Relaxed structures from a DFT study of gaseous Nb(NH2)5; name: pentaamidoniobium

They can include metastable forms and fragments. An ion may have rearranged or come apart. Learned potentials proposed many of the starting structures.

The neutral form of Nb(NH2)5 (10 H, 5 N and 1 Nb atoms, singlet), relaxed in ωB97X-D3(BJ):
16
pbc="F F F"
Nb -0.108 -0.037 -0.06
N -0.69 -0.246 1.864
H -0.109 -0.318 2.689
H -1.639 -0.028 2.142
N 1.177 -1.496 0.409
H 1.121 -2.025 1.267
H 2.054 -1.643 -0.066
N -1.76 -0.608 -0.974
H -2.134 -1.546 -0.953
H -2.349 -0.001 -1.528
N 1.051 0.371 -1.665
H 1.887 0.938 -1.705
H 0.998 -0.203 -2.498
N 0.067 1.926 0.28
H 0.449 2.571 -0.396
H -0.014 2.345 1.194

The cation of Nb(NH2)5 (10 H, 5 N and 1 Nb atoms, charge +1, doublet), relaxed in ωB97X-D3(BJ):
16
pbc="F F F"
Nb -0.153 -0.203 -0.133
N 0.949 1.511 1.043
H 1.185 2.431 0.661
H 1.5 1.381 1.896
N -1.03 1.381 -0.872
H -1.656 1.317 -1.667
H -1.094 2.302 -0.459
N -0.369 -0.816 1.712
H -0.735 -1.737 1.924
H -0.323 -0.261 2.557
N 1.611 -0.539 -0.873
H 1.994 -0.078 -1.693
H 2.314 -1.136 -0.449
N -1.187 -1.576 -1.036
H -0.823 -2.247 -1.703
H -2.183 -1.729 -0.908

The anion of Nb(NH2)5 (10 H, 5 N and 1 Nb atoms, charge -1, doublet), relaxed in ωB97X-D3(BJ):
16
pbc="F F F"
Nb -0.09 -0.032 -0.05
N -0.843 -0.293 1.883
H -0.71 -1.114 2.464
H -1.254 0.432 2.461
N 1.311 -1.471 0.395
H 1.423 -1.885 1.312
H 2.141 -1.644 -0.158
N -1.794 -0.637 -0.997
H -2.635 -0.924 -0.52
H -1.897 -0.677 -2
N 0.984 0.342 -1.804
H 1.079 1.244 -2.258
H 1.631 -0.298 -2.251
N 0.099 1.968 0.388
H 0.643 2.619 -0.164
H -0.086 2.369 1.299
